Relaxed crystal structures

CsTmZnSe3 (Cmcm), relaxed in r2SCAN:
{"group": "Cmcm", "cell": {"a": 4.111, "b": 16.076, "c": 10.842}, "sites": [["Cs", "4c", 0, 0.2577, 0.25], ["Tm", "4a", 0, 0, 0], ["Zn", "4c", 0, 0.539, 0.25], ["Se", "4c", 0, 0.9462, 0.25], ["Se", "8f", 0, 0.3847, 0.5569]]}

CsZnAlSe3 (P2221), relaxed in r2SCAN:
{"group": "P222_1", "cell": {"a": 5.66, "b": 10.323, "c": 5.643}, "sites": [["Cs", "2a", 0.7543, 0, 0], ["Zn", "2c", 0, 0.6465, 0.25], ["Al", "2d", 0.5, 0.3574, 0.25], ["Se", "2b", 0.7442, 0.5, 0], ["Se", "4e", 0.2559, 0.7724, 0.9903]]}

CsZnAlSe3 (Pm), relaxed in r2SCAN:
{"group": "Pm", "cell": {"a": 7.755, "b": 3.953, "c": 11.479, "beta": 99.14}, "sites": [["Cs", "1a", 0.855, 0, 0.339], ["Cs", "1b", 0.4399, 0.5, 0.6539], ["Zn", "1a", 0.0297, 0, 0.0041], ["Zn", "1a", 0.5114, 0, 0.9913], ["Al", "1b", 0.3356, 0.5, 0.2391], ["Al", "1a", 0.9527, 0, 0.7337], ["Se", "1b", 0.0486, 0.5, 0.1324], ["Se", "1b", 0.5585, 0.5, 0.1166], ["Se", "1a", 0.3747, 0, 0.3646], ["Se", "1a", 0.2293, 0, 0.858], ["Se", "1a", 0.7494, 0, 0.8676], ["Se", "1b", 0.923, 0.5, 0.6085]]}

CsZnAlSe3 (C2221), relaxed in r2SCAN:
{"group": "C222_1", "cell": {"a": 10.057, "b": 12.366, "c": 5.986}, "sites": [["Cs", "4b", 0, 0.6634, 0.25], ["Zn", "4a", 0.1682, 0, 0], ["Al", "4a", 0.857, 0, 0], ["Se", "4b", 0, 0.1101, 0.25], ["Se", "8c", 0.2649, 0.8834, 0.2697]]}

CsZnGaS3 (C2221), relaxed in r2SCAN:
{"group": "C222_1", "cell": {"a": 9.676, "b": 11.966, "c": 5.845}, "sites": [["Cs", "4b", 0, 0.6686, 0.25], ["Zn", "4a", 0.1689, 0, 0], ["Ga", "4a", 0.8548, 0, 0], ["S", "4b", 0, 0.1058, 0.25], ["S", "8c", 0.2636, 0.888, 0.2671]]}

CsZnGaS3 (P2221), relaxed in r2SCAN:
{"group": "P222_1", "cell": {"a": 5.418, "b": 9.923, "c": 5.397}, "sites": [["Cs", "2a", 0.7527, 0, 0], ["Zn", "2c", 0, 0.6435, 0.25], ["Ga", "2d", 0.5, 0.3577, 0.25], ["S", "2b", 0.7448, 0.5, 0], ["S", "4e", 0.2541, 0.7684, 0.9921]]}

CsZnBrCl3 (P1), relaxed in r2SCAN:
{"group": "P1", "cell": {"a": 6.629, "b": 10.431, "c": 6.533, "alpha": 101.38, "beta": 96.45, "gamma": 75.81}, "sites": [["Cs", "1a", 0.3508, 0.5463, 0.2414], ["Cs", "1a", 0.7046, 0.0151, 0.513], ["Zn", "1a", 0.1402, -0.0655, 0.0459], ["Zn", "1a", 0.7075, 0.7254, -0.0459], ["Cl", "1a", 0.0149, 0.755, 0.8407], ["Cl", "1a", 0.4665, -0.0676, -0.0535], ["Cl", "1a", 0.8959, 0.1179, 0.0215], ["Cl", "1a", 0.5657, 0.5691, 0.7569], ["Cl", "1a", 0.2176, -0.0982, 0.3838], ["Cl", "1a", 0.7957, 0.6833, 0.2787], ["Br", "1a", 0.1624, 0.1843, 0.55], ["Br", "1a", 0.13, 0.415, 0.6724]]}

CsZnBrCl3 (P1), relaxed in r2SCAN:
{"group": "P1", "cell": {"a": 7.109, "b": 8.246, "c": 7.484, "alpha": 90.52, "beta": 94.47, "gamma": 79.1}, "sites": [["Cs", "1a", 0.4012, 0.5307, 0.2812], ["Cs", "1a", -0.1119, 0.9085, 0.757], ["Zn", "1a", -0.1003, 0.1124, 0.2721], ["Zn", "1a", 0.4036, 1.0152, 0.1414], ["Cl", "1a", 0.12, 1.2062, 1.1016], ["Cl", "1a", 0.6253, 0.1723, 0.0668], ["Cl", "1a", 0.8337, 0.2747, 0.5023], ["Cl", "1a", 0.4081, 0.8166, 0.9371], ["Cl", "1a", 0.4558, -0.0719, 0.429], ["Cl", "1a", 0.9692, 0.8376, 0.2835], ["Br", "1a", 0.3546, 0.2207, 0.6188], ["Br", "1a", 0.311, 0.482, 0.7585]]}

ArCsZnCl3 (Cc), relaxed in r2SCAN:
{"group": "Cc", "cell": {"a": 6.866, "b": 18.126, "c": 6.523, "beta": 111.27}, "sites": [["Cs", "4a", 0, 0.3652, 0], ["Zn", "4a", 0.1139, 0.0585, 0.8765], ["Cl", "4a", -0.0114, 0.0468, 0.494], ["Cl", "4a", -0.018, 0.1607, -0.0352], ["Cl", "4a", 0.4608, 0.0572, -0.0075], ["Ar", "4a", -0.0031, 0.2459, 0.4728]]}

CsZnBS3 (Ama2), relaxed in r2SCAN:
{"group": "Ama2", "cell": {"a": 7.719, "b": 8.655, "c": 8.823}, "sites": [["Cs", "4b", 0.25, 1.0223, 0.565], ["Zn", "4a", 0, 0, -0.0075], ["B", "4b", 0.25, 0.7208, 0.767], ["S", "4b", 0.25, 0.056, 0.1334], ["S", "8c", 0.0382, 0.7837, 0.83]]}

ArCsZnCl3 (P-1), relaxed in r2SCAN:
{"group": "P-1", "cell": {"a": 8.695, "b": 7.402, "c": 6.686, "alpha": 104.23, "beta": 83.39, "gamma": 71.83}, "sites": [["Cs", "2i", 0.3666, 0.3013, 0.7541], ["Zn", "2i", 0.1762, 0.9484, 0.071], ["Cl", "2i", 0.0047, 0.2293, -0.0001], ["Cl", "2i", 0.4102, 0.7841, 0.8255], ["Cl", "2i", 0.2209, 0.0115, 0.3935], ["Ar", "2i", 0.1707, 0.5469, 0.3837]]}

ArCsZnCl3 (P21), relaxed in r2SCAN:
{"group": "P2_1", "cell": {"a": 7.002, "b": 6.005, "c": 9.58, "beta": 109.7}, "sites": [["Cs", "2a", 0.286, 0, 0.7387], ["Zn", "2a", 0.1275, 0.0731, 0.1292], ["Cl", "2a", 0.8894, -0.0356, 0.9058], ["Cl", "2a", 0.437, -0.0089, 0.1293], ["Cl", "2a", 0.0341, 0.0036, 0.3249], ["Ar", "2a", 0.6488, 0.0092, 0.5205]]}
